Relaxed surfaces of Co4Fe2GeAl (P4/mmm)

Miller indices refer to the conventional cell with roughly a = 4.0 Å, c = 5.7 Å. A slab's termination, or an adsorbate's site, needn't be the most stable one. Unless it was free, the lattice is the bulk crystal's, which may come from another functional.

A (100) slab (3 Al, 12 Co, 6 Fe and 3 Ge atoms, net moment 33.9 μB), relaxed in r2SCAN with the first 8 atoms held:
24
Lattice="4.0153 0 0 0 5.6788 0 0 0 24.1782" pbc="T T F"
Ge 0 0 11.085
Co 2.008 1.41 11.085
Fe 0 2.839 11.085
Co 2.008 4.268 11.085
Fe 2.008 0 13.093
Co 0 1.41 13.093
Al 2.008 2.839 13.093
Co 0 4.268 13.093
Ge 0 0 6.96
Co 2.008 1.406 7.098
Fe 0 2.839 7.147
Co 2.008 4.273 7.098
Fe 2.008 0 9.063
Co 0 1.403 9.073
Al 2.008 2.839 9.076
Co 0 4.275 9.073
Ge 0 0 15.091
Co 2.008 1.414 15.106
Fe 0 2.839 15.106
Co 2.008 4.265 15.106
Fe 2.008 0 17.079
Co 0 1.415 17.052
Co 0 4.264 17.052
Al 2.008 2.839 17.178

A (112) slab (6 Al, 24 Co, 12 Fe and 6 Ge atoms, net moment 68 μB), relaxed in r2SCAN:
48
Lattice="5.6784 0 0 0 8.0308 0 0 0 24.1917" pbc="T T F"
Ge 2.839 6.011 6.94
Al 2.839 2.017 7.035
Fe 0 1.987 7.143
Co 1.422 4.038 7.132
Co 4.256 4.038 7.132
Fe 0 6.04 7.121
Co 1.439 8.007 7.106
Co 4.239 8.007 7.106
Co 1.421 2.01 9.085
Co 4.257 2.01 9.085
Ge 0 4.022 9.093
Fe 2.839 4.022 9.079
Co 1.428 6.019 9.075
Co 4.251 6.019 9.075
Al 0 8.024 9.084
Fe 2.839 8.023 9.08
Co 1.417 0.007 11.102
Co 4.261 0.007 11.102
Fe 0 2.007 11.091
Ge 2.839 2.008 11.095
Co 1.42 4.008 11.09
Co 4.258 4.008 11.09
Fe 0 6.023 11.087
Al 2.839 6.023 11.094
Ge 0 0.001 13.097
Fe 2.839 0.002 13.1
Co 1.422 2.001 13.09
Co 4.257 2.001 13.09
Al 0 4.016 13.097
Fe 2.839 4.016 13.105
Co 1.419 6.032 13.102
Co 4.259 6.032 13.102
Fe 0 2.017 15.111
Al 2.839 2.015 15.108
Co 1.411 4.021 15.117
Co 4.267 4.021 15.117
Fe 0 6.017 15.113
Ge 2.839 6.018 15.099
Co 1.418 8.029 15.107
Co 4.26 8.029 15.107
Fe 2.839 0.022 17.048
Co 1.4 2.033 17.086
Co 4.279 2.033 17.086
Fe 2.839 4 17.071
Co 1.417 6.002 17.06
Co 4.261 6.002 17.06
Al 0 8.023 17.157
Ge 0 4.029 17.252

A (113) slab (7 Al, 28 Co, 14 Fe and 7 Ge atoms, net moment 80.4 μB), relaxed in r2SCAN with the first 20 atoms held:
56
Lattice="5.6784 0 0 2.8392 10.2372 0 0 0 24.779" pbc="T T F"
Co 1.42 5.114 10.606
Co 4.259 5.114 10.606
Fe 2.839 7.088 11.007
Al 5.678 7.088 11.007
Co 4.259 9.062 11.409
Co 7.098 9.062 11.409
Ge 2.839 0.788 11.795
Fe 5.678 0.788 11.795
Co 1.42 2.751 12.181
Co 4.259 2.751 12.181
Al 2.839 4.725 12.582
Fe 5.678 4.725 12.582
Co 4.259 6.699 12.984
Co 7.098 6.699 12.984
Ge 2.839 8.663 13.37
Fe 5.678 8.663 13.37
Co 1.42 0.389 13.756
Co 4.259 0.389 13.756
Fe 2.839 2.363 14.157
Al 5.678 2.363 14.157
Ge 5.679 7.936 7.088
Fe 2.839 7.938 7.161
Co 4.25 9.828 7.512
Co 7.107 9.828 7.512
Al 2.839 1.585 7.798
Fe 5.679 1.554 7.924
Co 1.419 3.529 8.316
Co 4.26 3.528 8.317
Ge 2.84 5.48 8.562
Fe 5.679 5.511 8.625
Co 4.243 7.457 9.018
Co 7.114 7.457 9.018
Fe 5.679 9.448 9.435
Al 2.839 9.447 9.463
Co 1.424 1.181 9.837
Co 4.255 1.181 9.838
Fe 2.84 3.147 10.22
Ge 5.679 3.152 10.231
Co 1.424 4.33 14.565
Co 4.254 4.33 14.565
Ge 5.678 6.297 14.944
Fe 2.839 6.295 14.955
Co 4.265 8.261 15.316
Co 7.092 8.261 15.316
Al 2.839 0.014 15.698
Fe 5.678 0.033 15.714
Co 1.406 1.949 16.168
Co 4.271 1.949 16.169
Fe 5.678 3.959 16.473
Ge 2.839 3.912 16.621
Co 4.243 5.917 16.862
Co 7.114 5.918 16.861
Fe 5.678 7.962 17.232
Al 2.839 7.897 17.327
Co 4.152 9.977 17.589
Co 7.204 9.977 17.589

A (001) slab (4 Al, 16 Co, 8 Fe and 4 Ge atoms, net moment 46.1 μB), relaxed in r2SCAN:
32
Lattice="5.6784 0 0 0 5.6784 0 0 0 25.4977" pbc="T T F"
Ge 0 0 7.172
Fe 2.839 0 7.229
Co 1.429 1.468 8.479
Co 4.249 1.468 8.479
Co 1.429 4.21 8.479
Co 4.249 4.21 8.479
Fe 0 0 9.885
Al 2.839 0 9.91
Al 0 2.839 9.945
Fe 2.839 2.839 9.883
Co 1.422 1.41 11.345
Co 4.256 1.41 11.345
Co 1.422 4.269 11.345
Co 4.256 4.269 11.345
Fe 0 2.839 12.745
Ge 2.839 2.839 12.747
Ge 0 0 12.751
Fe 2.839 0 12.753
Co 1.417 1.43 14.153
Co 4.262 1.43 14.153
Co 1.417 4.249 14.153
Co 4.262 4.249 14.153
Fe 0 0 15.614
Al 2.839 0 15.553
Al 0 2.839 15.588
Fe 2.839 2.839 15.613
Co 1.41 1.371 17.019
Co 4.269 1.371 17.019
Co 1.41 4.308 17.019
Co 4.269 4.308 17.019
Fe 0 2.839 18.269
Ge 2.839 2.839 18.326
